Relaxed point defects in RuAsTe (P21/c)

Each is one defect in a periodic cell, named by the atoms that it adds and removes. Nearby atoms may have rearranged, and its site needn't be the most stable one. Unless it was free, the lattice is the bulk crystal's, which may come from another functional.

Ru in place of one Te atom (As24Ru25Te23, charge -1, atomic moments summing to 1 μB), loosely relaxed in r2SCAN+rVV10:
72
Lattice="1.2732 0 11.7728 8.9206 -6.3089 -5.9021 8.9206 6.3089 -5.9021" pbc="T T T"
As 16.481 -0.899 -10.787
Te 14.734 0.799 -9.626
Ru 14.442 -0.046 -7.109
As 16.66 0.915 -6.913
Te 13.439 2.379 -6.688
Ru 10.746 -2.472 -5.178
Te 10.76 3.934 -5.099
As 7.567 -0.921 -4.898
As 13.895 -0.907 -4.91
Ru 9.792 -0.014 -4.699
Ru 16.135 0.05 -4.699
Ru 6.797 -3.085 -4.156
Ru 13.102 -3.089 -4.174
Ru 6.796 3.214 -4.153
Ru 13.164 3.214 -4.168
As 9.171 -3.886 -4.041
As 9.006 2.219 -3.949
Te 5.799 0.789 -3.733
Te 12.174 0.77 -3.747
Te 9.525 -0.818 -2.189
Te 15.856 -0.795 -2.18
Te 9.485 5.529 -2.179
As 12.615 -2.245 -1.98
As 12.642 4.065 -1.959
As 6.292 -2.238 -1.949
As 6.274 4.069 -1.944
Ru 8.505 -3.206 -1.734
Ru 8.486 3.092 -1.74
Ru 11.891 -0.053 -1.208
Ru 18.255 -0.052 -1.234
Ru 5.515 -0.043 -1.21
As 7.745 0.895 -1.016
As 14.106 0.902 -1.003
Te 10.888 -3.939 -0.782
Te 4.488 2.386 -0.772
Te 10.881 2.365 -0.794
Te 8.229 -2.372 0.783
Te 14.593 -2.369 0.77
Te 8.217 3.937 0.781
As 4.998 -0.898 1.003
As 11.381 -0.909 1.001
Ru 0.855 0.059 1.204
Ru 7.219 0.051 1.2
Ru 13.599 0.053 1.208
Ru 10.625 -3.099 1.746
Ru 10.621 3.212 1.728
As 6.46 -4.065 1.945
As 12.844 -4.063 1.947
As 6.429 2.249 1.922
As 12.835 2.244 1.94
Te 9.611 -5.519 2.153
Te 3.224 0.794 2.164
Te 9.613 0.788 2.153
Te 6.946 -0.792 3.723
Te 13.314 -0.781 3.753
As 10.093 4.065 3.936
As 10.114 -2.255 3.994
Ru 5.933 3.092 4.142
Ru 12.309 3.1 4.147
Ru 5.932 -3.216 4.154
Ru 12.308 -3.213 4.177
Ru 2.966 -0.054 4.684
Ru 9.337 -0.056 4.665
As 5.181 0.906 4.883
As 11.56 0.899 4.884
Te 8.327 -3.944 5.108
Te 8.332 2.365 5.097
Te 5.677 -2.372 6.676
As 2.453 -0.906 6.892
Ru 4.673 0.051 7.095
Te 4.392 -0.784 9.617
As 2.628 0.912 10.79

As in place of one Ru atom (As25Ru23Te24, charge +1), loosely relaxed in r2SCAN+rVV10:
72
Lattice="1.2732 0 11.7728 8.9206 -6.3089 -5.9021 8.9206 6.3089 -5.9021" pbc="T T T"
Te 14.728 0.794 -9.651
Ru 14.447 -0.057 -7.147
As 16.647 0.922 -6.919
Te 13.434 2.358 -6.707
Te 10.794 -2.35 -5.127
Te 10.817 3.829 -5.125
As 7.536 -0.888 -4.901
As 13.919 -0.907 -4.938
Ru 9.762 0.051 -4.694
Ru 16.113 0.054 -4.729
Ru 6.788 -3.08 -4.168
Ru 13.189 -3.095 -4.176
Ru 6.81 3.237 -4.19
Ru 13.178 3.187 -4.174
As 9.018 2.234 -3.956
As 9.014 -3.88 -3.917
Te 12.17 0.771 -3.752
Te 5.786 0.805 -3.737
Te 9.484 -0.771 -2.164
Te 15.8 -0.795 -2.239
As 12.647 -2.241 -1.969
As 12.646 4.05 -1.957
As 6.278 4.058 -1.966
Te 9.529 5.512 -2.02
As 6.258 -2.232 -1.949
Ru 8.472 -3.178 -1.724
Ru 8.493 3.097 -1.742
Ru 18.161 -0.057 -1.372
Ru 11.884 -0.055 -1.23
Ru 5.504 -0.048 -1.211
As 7.727 0.914 -1.009
As 14.097 0.908 -1.031
Te 10.892 -3.931 -0.798
Te 4.505 2.367 -0.799
Te 10.886 2.358 -0.803
Te 14.59 -2.363 0.749
Te 8.223 -2.356 0.792
As 17.629 -0.924 0.801
Te 8.223 3.936 0.775
As 5.009 -0.918 0.994
As 11.371 -0.9 0.978
As 0.853 0.149 1.229
Ru 7.223 0.057 1.197
Ru 13.593 0.055 1.18
Ru 10.621 -3.087 1.708
Ru 10.621 3.199 1.712
As 6.469 -4.067 1.932
As 12.833 -4.057 1.917
As 6.481 2.25 1.935
As 12.835 2.241 1.91
Te 9.591 -5.512 2.063
Te 9.618 0.786 2.14
Te 3.378 0.807 2.255
Te 6.945 -0.792 3.717
Te 13.317 -0.794 3.694
As 10.09 -2.238 3.917
As 10.076 4.049 3.899
Ru 5.938 -3.215 4.137
Ru 12.295 -3.218 4.124
Ru 5.941 3.102 4.141
Ru 12.302 3.079 4.125
Ru 2.992 -0.057 4.717
Ru 9.337 -0.056 4.659
As 5.211 0.906 4.897
As 11.553 0.892 4.861
Te 8.32 -3.934 5.062
Te 8.332 2.363 5.072
Te 5.662 -2.362 6.656
As 2.459 -0.919 6.896
Ru 4.671 0.056 7.105
Te 4.388 -0.799 9.625
As 2.53 0.904 10.579

As in place of one Ru atom (As25Ru23Te24, charge +3), loosely relaxed in r2SCAN+rVV10:
72
Lattice="1.2732 0 11.7728 8.9206 -6.3089 -5.9021 8.9206 6.3089 -5.9021" pbc="T T T"
Te 14.707 0.808 -9.622
Ru 14.452 -0.063 -7.127
As 16.651 0.906 -6.895
Te 13.445 2.363 -6.696
Te 10.815 -2.351 -5.134
Te 10.815 3.809 -5.141
As 7.536 -0.887 -4.902
As 13.929 -0.908 -4.915
Ru 9.769 0.047 -4.692
Ru 16.131 0.053 -4.697
Ru 6.785 -3.08 -4.166
Ru 13.2 -3.096 -4.167
Ru 6.807 3.221 -4.176
Ru 13.177 3.208 -4.169
As 9.009 -3.874 -3.964
As 9.011 2.22 -3.949
Te 5.785 0.798 -3.736
Te 12.179 0.775 -3.745
Te 9.5 -0.787 -2.166
Te 15.835 -0.789 -2.209
As 12.661 -2.242 -1.963
As 6.275 4.049 -1.951
Te 9.509 5.494 -2.01
As 6.274 -2.239 -1.948
As 12.646 4.048 -1.943
Ru 8.504 -3.225 -1.741
Ru 8.494 3.093 -1.745
Ru 18.222 -0.06 -1.262
Ru 11.897 -0.063 -1.231
Ru 5.514 -0.05 -1.213
As 7.741 0.905 -1.005
As 14.105 0.916 -1.019
Te 10.898 -3.929 -0.795
Te 4.517 2.368 -0.791
Te 10.888 2.351 -0.797
Te 8.225 -2.355 0.783
Te 14.589 -2.367 0.753
Te 8.228 3.933 0.785
As 17.571 -0.937 0.869
As 5.022 -0.912 0.997
As 11.37 -0.903 0.977
As 0.848 0.134 1.145
Ru 7.234 0.055 1.194
Ru 13.594 0.053 1.186
Ru 10.621 -3.098 1.723
Ru 10.624 3.205 1.723
As 6.464 -4.067 1.936
As 12.836 -4.055 1.912
As 6.491 2.247 1.941
As 12.834 2.235 1.917
Te 9.595 -5.516 2.104
Te 9.625 0.785 2.145
Te 3.386 0.807 2.243
Te 6.951 -0.792 3.715
Te 13.327 -0.789 3.698
As 10.092 -2.238 3.924
As 10.074 4.044 3.92
Ru 5.938 -3.211 4.14
Ru 12.309 -3.201 4.116
Ru 5.959 3.102 4.148
Ru 12.306 3.083 4.13
Ru 2.961 -0.064 4.7
Ru 9.341 -0.06 4.662
As 5.206 0.905 4.882
As 11.557 0.884 4.861
Te 8.326 -3.931 5.073
Te 8.338 2.349 5.085
Te 5.666 -2.36 6.658
As 2.461 -0.924 6.905
Ru 4.669 0.056 7.089
Te 4.416 -0.818 9.61
As 2.608 0.912 10.555

As in place of one Ru atom (As25Ru23Te24, charge -1), relaxed in r2SCAN+rVV10:
72
Lattice="1.2732 0 11.7728 8.9206 -6.3089 -5.9021 8.9206 6.3089 -5.9021" pbc="T T T"
As 16.453 -0.887 -10.88
Te 14.742 0.77 -9.671
Ru 14.442 -0.054 -7.149
As 16.647 0.911 -6.913
Te 13.434 2.358 -6.711
Te 10.81 -2.355 -5.13
Te 10.811 3.833 -5.114
As 7.538 -0.898 -4.904
As 13.917 -0.899 -4.938
Ru 9.763 0.045 -4.691
Ru 16.1 0.061 -4.73
Ru 6.791 -3.086 -4.164
Ru 13.214 -3.088 -4.171
Ru 6.8 3.206 -4.174
Ru 13.18 3.188 -4.177
As 9.02 -3.893 -3.922
As 9.007 2.227 -3.946
Te 12.165 0.775 -3.752
Te 5.788 0.797 -3.733
Te 9.484 -0.782 -2.167
Te 15.8 -0.797 -2.227
As 6.261 -2.237 -1.954
As 12.654 -2.243 -1.965
As 12.651 4.049 -1.961
As 6.273 4.055 -1.967
Te 9.494 5.489 -2.002
Ru 8.477 -3.188 -1.726
Ru 8.482 3.076 -1.721
Ru 18.145 -0.057 -1.432
Ru 5.512 -0.057 -1.209
Ru 11.873 -0.06 -1.231
As 7.728 0.9 -1.004
As 14.099 0.892 -1.041
Te 10.898 -3.943 -0.805
Te 4.508 2.368 -0.797
Te 10.884 2.356 -0.802
Te 8.232 -2.366 0.793
Te 14.607 -2.367 0.76
Te 8.225 3.945 0.782
As 5.031 -0.92 1
As 11.38 -0.907 0.981
Ru 7.248 0.047 1.199
Ru 13.589 0.06 1.178
As 0.889 0.143 1.326
Ru 10.626 -3.092 1.702
Ru 10.626 3.199 1.711
As 6.469 -4.07 1.937
As 12.837 -4.065 1.922
As 6.496 2.246 1.943
As 12.837 2.24 1.915
Te 9.594 -5.517 2.069
Te 9.63 0.786 2.145
Te 3.434 0.814 2.227
Te 6.957 -0.8 3.724
Te 13.321 -0.787 3.691
As 10.099 -2.251 3.919
As 10.083 4.079 3.898
Ru 5.942 -3.22 4.141
Ru 12.31 -3.197 4.114
Ru 5.939 3.098 4.149
Ru 12.307 3.082 4.127
Ru 3.001 -0.062 4.708
Ru 9.344 -0.061 4.66
As 5.21 0.9 4.897
As 11.556 0.895 4.864
Te 8.329 -3.964 5.054
Te 8.34 2.373 5.08
Te 5.668 -2.371 6.658
As 2.455 -0.912 6.889
Ru 4.678 0.042 7.105
Te 4.372 -0.776 9.645
As 2.57 0.904 10.717

As in place of one Ru atom (As25Ru23Te24, charge +2, atomic moments summing to 0.9 μB), relaxed in r2SCAN+rVV10:
72
Lattice="1.2732 0 11.7728 8.9206 -6.3089 -5.9021 8.9206 6.3089 -5.9021" pbc="T T T"
Te 14.72 0.799 -9.632
Ru 14.452 -0.059 -7.132
As 16.656 0.907 -6.905
Te 13.444 2.362 -6.698
Te 10.81 -2.347 -5.129
Te 10.818 3.816 -5.13
As 7.539 -0.889 -4.899
As 13.928 -0.908 -4.922
Ru 9.767 0.051 -4.69
Ru 16.126 0.052 -4.708
Ru 6.789 -3.083 -4.165
Ru 13.198 -3.095 -4.169
Ru 6.807 3.225 -4.177
Ru 13.18 3.197 -4.167
As 9.015 -3.878 -3.945
As 9.015 2.227 -3.946
Te 5.787 0.797 -3.735
Te 12.177 0.772 -3.745
Te 9.497 -0.782 -2.164
Te 15.823 -0.794 -2.218
As 12.657 -2.243 -1.963
As 6.279 4.054 -1.952
Te 9.52 5.497 -2.017
As 6.271 -2.237 -1.946
As 12.65 4.049 -1.947
Ru 8.494 -3.205 -1.733
Ru 8.494 3.09 -1.737
Ru 18.197 -0.063 -1.305
Ru 5.511 -0.052 -1.209
Ru 11.894 -0.06 -1.227
As 7.736 0.904 -1.005
As 14.104 0.913 -1.022
Te 10.897 -3.934 -0.794
Te 4.514 2.366 -0.793
Te 10.89 2.354 -0.799
Te 8.226 -2.358 0.788
Te 14.59 -2.367 0.753
As 17.592 -0.939 0.841
Te 8.228 3.932 0.785
As 5.017 -0.915 1
As 11.374 -0.902 0.98
As 0.855 0.142 1.168
Ru 7.232 0.053 1.197
Ru 13.597 0.054 1.186
Ru 10.622 -3.092 1.717
Ru 10.625 3.201 1.721
As 6.469 -4.069 1.937
As 12.836 -4.055 1.917
As 6.489 2.246 1.94
As 12.838 2.238 1.916
Te 9.597 -5.515 2.091
Te 9.624 0.784 2.144
Te 3.383 0.807 2.249
Te 6.95 -0.79 3.718
Te 13.326 -0.794 3.698
As 10.094 -2.239 3.922
As 10.079 4.041 3.914
Ru 5.943 -3.213 4.141
Ru 12.304 -3.21 4.122
Ru 5.953 3.101 4.147
Ru 12.308 3.079 4.13
Ru 2.98 -0.062 4.712
Ru 9.343 -0.059 4.663
As 5.209 0.905 4.893
As 11.559 0.887 4.863
Te 8.327 -3.934 5.072
Te 8.337 2.352 5.083
Te 5.667 -2.359 6.658
As 2.461 -0.923 6.902
Ru 4.671 0.055 7.102
Te 4.406 -0.812 9.619
As 2.577 0.909 10.56

As in place of one Ru atom (As25Ru23Te24, charge +4, atomic moments summing to 0.8 μB), relaxed in r2SCAN+rVV10:
72
Lattice="1.2732 0 11.7728 8.9206 -6.3089 -5.9021 8.9206 6.3089 -5.9021" pbc="T T T"
Te 14.7 0.807 -9.621
Ru 14.449 -0.058 -7.124
As 16.635 0.925 -6.9
Te 13.447 2.368 -6.697
Te 10.826 -2.34 -5.146
Te 10.824 3.783 -5.135
As 7.539 -0.894 -4.904
As 13.933 -0.909 -4.913
Ru 9.774 0.046 -4.689
Ru 16.138 0.055 -4.699
Ru 6.795 -3.092 -4.167
Ru 13.199 -3.095 -4.166
Ru 6.804 3.219 -4.169
Ru 13.175 3.215 -4.169
As 9.025 -3.857 -3.958
As 8.995 2.204 -3.948
Te 5.786 0.791 -3.74
Te 12.185 0.774 -3.742
Te 9.504 -0.784 -2.163
Te 15.837 -0.786 -2.205
As 12.659 -2.243 -1.962
As 6.276 -2.238 -1.949
As 12.645 4.047 -1.939
As 6.269 4.054 -1.95
Te 9.5 5.476 -1.946
Ru 8.496 3.1 -1.756
Ru 8.505 -3.219 -1.74
Ru 18.223 -0.064 -1.25
Ru 11.896 -0.063 -1.231
Ru 5.519 -0.047 -1.216
As 7.747 0.901 -0.999
As 14.103 0.918 -1.018
Te 10.896 -3.928 -0.793
Te 10.891 2.345 -0.796
Te 4.52 2.368 -0.792
Te 14.586 -2.366 0.748
Te 8.227 -2.352 0.787
Te 8.227 3.93 0.794
As 17.556 -0.943 0.873
As 5.023 -0.907 0.996
As 11.367 -0.9 0.978
As 0.859 0.144 1.083
Ru 7.234 0.055 1.195
Ru 13.591 0.054 1.186
Ru 10.622 -3.097 1.725
Ru 10.624 3.207 1.724
As 6.464 -4.066 1.937
As 12.838 -4.053 1.907
As 6.483 2.239 1.942
As 12.831 2.232 1.92
Te 9.595 -5.513 2.104
Te 9.625 0.786 2.149
Te 3.379 0.808 2.237
Te 6.949 -0.791 3.716
Te 13.327 -0.79 3.695
As 10.091 -2.235 3.925
As 10.069 4.04 3.922
Ru 5.936 -3.209 4.141
Ru 12.308 -3.204 4.12
Ru 5.958 3.103 4.142
Ru 12.307 3.093 4.137
Ru 2.944 -0.066 4.69
Ru 9.341 -0.059 4.665
As 5.204 0.906 4.879
As 11.558 0.884 4.856
Te 8.326 -3.929 5.072
Te 8.336 2.347 5.087
Te 5.672 -2.362 6.66
As 2.467 -0.926 6.915
Ru 4.669 0.055 7.084
Te 4.427 -0.822 9.604
As 2.607 0.912 10.518

As in place of one Te atom (As25Ru24Te23, charge +1), loosely relaxed in r2SCAN+rVV10:
72
Lattice="1.2732 0 11.7728 8.9206 -6.3089 -5.9021 8.9206 6.3089 -5.9021" pbc="T T T"
As 16.474 -0.907 -10.805
Te 14.731 0.794 -9.645
Ru 14.454 -0.046 -7.128
As 16.668 0.909 -6.915
Te 13.439 2.365 -6.696
Te 10.767 3.937 -5.118
As 10.703 -2.296 -4.955
As 7.563 -0.934 -4.904
As 13.886 -0.895 -4.94
Ru 9.782 -0.011 -4.712
Ru 16.128 0.048 -4.705
Ru 13.01 -3.078 -4.287
Ru 6.808 -3.102 -4.161
Ru 6.799 3.203 -4.178
Ru 13.167 3.212 -4.176
As 9.081 -3.986 -3.997
As 9.018 2.228 -3.96
Te 5.811 0.771 -3.759
Te 12.158 0.792 -3.767
Te 9.504 -0.803 -2.168
Te 15.862 -0.788 -2.189
Te 9.493 5.523 -2.181
As 6.289 -2.263 -1.956
As 12.626 -2.247 -1.998
As 6.311 4.087 -1.974
As 12.651 4.065 -1.967
Ru 8.503 3.092 -1.759
Ru 8.508 -3.212 -1.738
Ru 5.537 -0.063 -1.221
Ru 11.896 -0.065 -1.238
Ru 18.272 -0.053 -1.244
As 7.755 0.899 -1.022
As 14.11 0.909 -1.022
Te 4.597 2.332 -0.869
Te 10.891 -3.95 -0.789
Te 10.891 2.362 -0.803
Te 8.248 -2.375 0.795
Te 14.598 -2.365 0.759
Te 8.212 3.938 0.763
As 4.998 -0.905 0.992
As 11.387 -0.905 0.991
Ru 0.845 0.052 1.204
Ru 7.211 0.054 1.189
Ru 13.601 0.051 1.188
Ru 10.616 3.205 1.716
Ru 10.649 -3.093 1.772
As 6.461 -4.068 1.938
As 6.415 2.246 1.901
As 12.833 2.239 1.93
As 12.847 -4.065 1.963
Te 9.615 -5.521 2.145
Te 3.211 0.79 2.135
Te 9.613 0.787 2.14
Te 6.953 -0.793 3.723
Te 13.338 -0.788 3.731
As 10.1 4.067 3.92
As 10.151 -2.256 3.985
Ru 5.946 -3.21 4.143
Ru 5.914 3.092 4.094
Ru 12.311 3.09 4.136
Ru 12.416 -3.217 4.235
Ru 2.968 -0.054 4.675
Ru 9.357 -0.064 4.67
As 5.179 0.902 4.872
As 11.569 0.891 4.868
Te 8.349 -3.945 5.095
Te 8.323 2.367 5.065
Te 5.682 -2.372 6.668
As 2.453 -0.912 6.884
Ru 4.671 0.056 7.099
Te 4.402 -0.806 9.621
As 2.658 0.905 10.795

As in place of one Te atom (As25Ru24Te23, charge +3), loosely relaxed in r2SCAN+rVV10:
72
Lattice="1.2732 0 11.7728 8.9206 -6.3089 -5.9021 8.9206 6.3089 -5.9021" pbc="T T T"
As 16.455 -0.912 -10.832
Te 14.704 0.785 -9.662
Ru 14.464 -0.024 -7.142
As 16.69 0.895 -6.901
Te 13.458 2.388 -6.704
As 10.915 -2.021 -5.14
Te 10.782 3.942 -5.128
As 13.898 -0.846 -4.955
As 7.563 -0.925 -4.938
Ru 9.805 0.013 -4.729
Ru 16.14 0.056 -4.706
Ru 12.92 -3.048 -4.357
Ru 6.823 -3.104 -4.177
Ru 6.804 3.206 -4.196
Ru 13.175 3.233 -4.182
As 9.041 2.27 -3.967
As 8.869 -4.225 -3.847
Te 5.832 0.776 -3.772
Te 12.182 0.831 -3.748
Te 9.526 -0.789 -2.179
Te 15.87 -0.77 -2.192
Te 9.515 5.509 -2.158
As 6.304 -2.252 -1.968
As 12.62 -2.239 -2.016
As 6.329 4.104 -1.992
As 12.663 4.078 -1.967
Ru 8.545 -3.211 -1.755
Ru 8.516 3.096 -1.765
Ru 5.559 -0.054 -1.23
Ru 11.91 -0.057 -1.244
Ru 18.285 -0.043 -1.243
As 7.781 0.9 -1.026
As 14.123 0.929 -1.029
Te 4.649 2.326 -0.903
Te 10.912 -3.942 -0.787
Te 10.904 2.371 -0.805
Te 14.6 -2.356 0.742
Te 8.258 -2.368 0.797
Te 8.219 3.948 0.758
As 5.01 -0.891 0.982
As 11.389 -0.895 0.985
Ru 0.827 0.068 1.225
Ru 7.22 0.065 1.178
Ru 13.602 0.064 1.172
Ru 10.622 3.219 1.707
Ru 10.67 -3.083 1.784
As 6.471 -4.056 1.934
As 6.437 2.258 1.89
As 12.84 2.257 1.917
As 12.866 -4.039 1.965
Te 9.635 -5.514 2.147
Te 3.216 0.797 2.135
Te 9.625 0.8 2.133
Te 6.957 -0.774 3.707
Te 13.357 -0.755 3.71
As 10.104 4.076 3.909
As 10.152 -2.248 3.983
Ru 5.958 -3.193 4.135
Ru 5.908 3.11 4.059
Ru 12.32 3.112 4.127
Ru 12.442 -3.195 4.313
Ru 9.37 -0.054 4.66
Ru 2.981 -0.041 4.673
As 11.57 0.923 4.835
As 5.191 0.916 4.866
Te 8.358 -3.931 5.078
Te 8.326 2.379 5.055
Te 5.677 -2.355 6.653
As 2.463 -0.897 6.882
Ru 4.685 0.077 7.1
Te 4.416 -0.789 9.618
As 2.662 0.907 10.791

Te in place of one Ru atom (As24Ru23Te25, charge +2), loosely relaxed in r2SCAN+rVV10:
72
Lattice="1.2732 0 11.7728 8.9206 -6.3089 -5.9021 8.9206 6.3089 -5.9021" pbc="T T T"
Te 14.719 0.804 -9.642
Ru 14.456 -0.061 -7.144
As 16.642 0.933 -6.908
Te 13.445 2.351 -6.704
Te 10.82 -2.335 -5.142
Te 10.834 3.742 -5.121
As 7.535 -0.884 -4.897
As 13.926 -0.907 -4.934
Ru 9.766 0.046 -4.687
Ru 16.115 0.052 -4.723
Ru 6.786 -3.074 -4.163
Ru 13.201 -3.093 -4.17
Ru 6.8 3.224 -4.185
Ru 13.189 3.18 -4.166
As 9.021 -3.782 -3.901
As 9.001 2.209 -3.937
Te 5.788 0.8 -3.726
Te 12.179 0.763 -3.741
Te 9.489 -0.768 -2.152
Te 15.797 -0.796 -2.24
As 12.656 -2.24 -1.962
As 6.28 4.051 -1.961
As 6.258 -2.229 -1.939
As 12.653 4.042 -1.945
Te 9.54 5.492 -1.935
Ru 8.472 -3.17 -1.704
Ru 8.495 3.088 -1.731
Ru 18.158 -0.061 -1.382
Ru 11.888 -0.059 -1.222
Ru 5.504 -0.048 -1.201
As 7.731 0.909 -0.998
As 14.1 0.907 -1.026
Te 10.901 -3.927 -0.794
Te 4.508 2.368 -0.794
Te 10.893 2.351 -0.794
Te 14.584 -2.368 0.746
Te 8.23 -2.357 0.808
As 17.531 -0.95 0.78
Te 8.228 3.932 0.788
As 5.028 -0.936 0.998
As 11.374 -0.902 0.984
Te 0.875 0.13 1.24
Ru 7.234 0.054 1.205
Ru 13.595 0.052 1.184
Ru 10.626 -3.087 1.71
Ru 10.626 3.196 1.719
As 6.479 -4.07 1.942
As 12.841 -4.059 1.906
As 6.495 2.249 1.939
As 12.838 2.237 1.911
Te 9.593 -5.514 2.051
Te 9.626 0.784 2.146
Te 3.471 0.813 2.308
Te 6.954 -0.797 3.724
Te 13.328 -0.792 3.696
As 10.095 -2.238 3.917
As 10.076 4.039 3.903
Ru 5.943 -3.219 4.144
Ru 12.305 -3.211 4.109
Ru 5.952 3.101 4.143
Ru 12.307 3.07 4.127
Ru 3.006 -0.06 4.735
Ru 9.343 -0.061 4.664
As 5.233 0.905 4.911
As 11.558 0.881 4.862
Te 8.323 -3.932 5.063
Te 8.337 2.352 5.077
Te 5.664 -2.368 6.658
As 2.473 -0.927 6.912
Ru 4.684 0.049 7.109
Te 4.405 -0.816 9.62
As 2.536 0.919 10.457

Te in place of one Ru atom (As24Ru23Te25, charge +4), loosely relaxed in r2SCAN+rVV10:
72
Lattice="1.2732 0 11.7728 8.9206 -6.3089 -5.9021 8.9206 6.3089 -5.9021" pbc="T T T"
Te 14.69 0.822 -9.617
Ru 14.458 -0.062 -7.129
As 16.647 0.917 -6.893
Te 13.455 2.36 -6.697
Te 10.836 -2.33 -5.152
Te 10.83 3.712 -5.142
As 7.528 -0.88 -4.902
As 13.933 -0.905 -4.917
Ru 9.768 0.046 -4.69
Ru 16.131 0.055 -4.696
Ru 6.776 -3.072 -4.165
Ru 13.206 -3.09 -4.166
Ru 6.787 3.208 -4.175
Ru 13.181 3.205 -4.166
As 9.01 -3.767 -3.949
As 8.982 2.194 -3.93
Te 5.779 0.794 -3.73
Te 12.185 0.768 -3.738
Te 9.5 -0.78 -2.157
Te 15.832 -0.788 -2.215
As 12.663 -2.238 -1.962
As 6.272 -2.233 -1.941
As 6.272 4.045 -1.948
As 12.647 4.044 -1.935
Te 9.516 5.48 -1.946
Ru 8.503 -3.212 -1.727
Ru 8.491 3.087 -1.737
Ru 18.221 -0.062 -1.261
Ru 11.896 -0.061 -1.228
Ru 5.509 -0.049 -1.207
As 7.738 0.903 -1
As 14.104 0.918 -1.017
Te 10.901 -3.924 -0.794
Te 10.889 2.348 -0.792
Te 4.516 2.369 -0.79
Te 14.574 -2.366 0.742
Te 8.227 -2.351 0.792
As 17.45 -0.962 0.844
Te 8.228 3.932 0.791
As 5.034 -0.923 0.997
As 11.366 -0.899 0.978
Te 0.848 0.105 1.139
Ru 7.238 0.054 1.197
Ru 13.59 0.056 1.185
Ru 10.622 -3.094 1.719
Ru 10.622 3.204 1.727
As 6.47 -4.066 1.94
As 12.838 -4.051 1.897
As 6.499 2.249 1.941
As 12.83 2.236 1.912
Te 9.596 -5.512 2.093
Te 9.626 0.784 2.147
Te 3.46 0.816 2.287
Te 6.953 -0.794 3.716
Te 13.333 -0.784 3.692
As 10.092 -2.233 3.919
As 10.071 4.036 3.922
Ru 5.938 -3.211 4.142
Ru 12.315 -3.189 4.099
Ru 5.963 3.106 4.145
Ru 12.308 3.078 4.128
Ru 2.97 -0.065 4.712
Ru 9.34 -0.061 4.663
As 5.222 0.907 4.89
As 11.557 0.876 4.853
Te 8.325 -3.924 5.072
Te 8.336 2.343 5.085
Te 5.663 -2.36 6.653
As 2.468 -0.93 6.914
Ru 4.674 0.054 7.087
Te 4.43 -0.832 9.598
As 2.613 0.928 10.417

Te in place of one Ru atom (As24Ru23Te25, charge +3, atomic moments summing to 0.9 μB), loosely relaxed in r2SCAN+rVV10:
72
Lattice="1.2732 0 11.7728 8.9206 -6.3089 -5.9021 8.9206 6.3089 -5.9021" pbc="T T T"
Te 14.703 0.812 -9.627
Ru 14.455 -0.057 -7.132
As 16.65 0.92 -6.902
Te 13.452 2.36 -6.699
Te 10.83 -2.326 -5.147
Te 10.832 3.724 -5.132
As 7.531 -0.883 -4.899
As 13.931 -0.905 -4.923
Ru 9.764 0.05 -4.688
Ru 16.125 0.053 -4.707
Ru 6.781 -3.076 -4.167
Ru 13.203 -3.09 -4.169
Ru 6.789 3.214 -4.175
Ru 13.185 3.192 -4.164
As 9.016 -3.775 -3.932
As 8.988 2.204 -3.928
Te 5.782 0.794 -3.728
Te 12.181 0.765 -3.74
Te 9.496 -0.776 -2.156
Te 15.816 -0.794 -2.227
As 12.659 -2.239 -1.963
As 6.269 -2.232 -1.942
As 12.652 4.045 -1.939
As 6.276 4.051 -1.949
Te 9.528 5.485 -1.948
Ru 8.492 -3.195 -1.72
Ru 8.491 3.086 -1.73
Ru 18.191 -0.065 -1.313
Ru 5.507 -0.052 -1.204
Ru 11.893 -0.059 -1.226
As 7.734 0.904 -1
As 14.103 0.914 -1.023
Te 10.902 -3.928 -0.792
Te 4.513 2.366 -0.792
Te 10.891 2.351 -0.795
Te 14.577 -2.367 0.743
Te 8.228 -2.355 0.797
As 17.479 -0.962 0.815
Te 8.229 3.931 0.792
As 5.03 -0.927 1
As 11.37 -0.897 0.98
Te 0.857 0.113 1.171
Ru 7.236 0.053 1.199
Ru 13.593 0.055 1.183
Ru 10.623 -3.087 1.714
Ru 10.625 3.2 1.723
As 6.475 -4.069 1.941
As 12.839 -4.051 1.903
As 6.497 2.248 1.94
As 12.835 2.237 1.911
Te 9.597 -5.511 2.077
Te 9.625 0.786 2.147
Te 3.462 0.815 2.295
Te 6.954 -0.792 3.719
Te 13.331 -0.788 3.692
As 10.093 -2.234 3.919
As 10.074 4.034 3.913
Ru 5.944 -3.213 4.143
Ru 12.31 -3.199 4.106
Ru 5.957 3.103 4.144
Ru 12.308 3.074 4.127
Ru 2.991 -0.063 4.726
Ru 9.342 -0.059 4.664
As 5.226 0.906 4.902
As 11.559 0.879 4.858
Te 8.325 -3.93 5.068
Te 8.336 2.348 5.084
Te 5.664 -2.359 6.655
As 2.469 -0.928 6.912
Ru 4.677 0.054 7.102
Te 4.419 -0.827 9.609
As 2.579 0.924 10.427
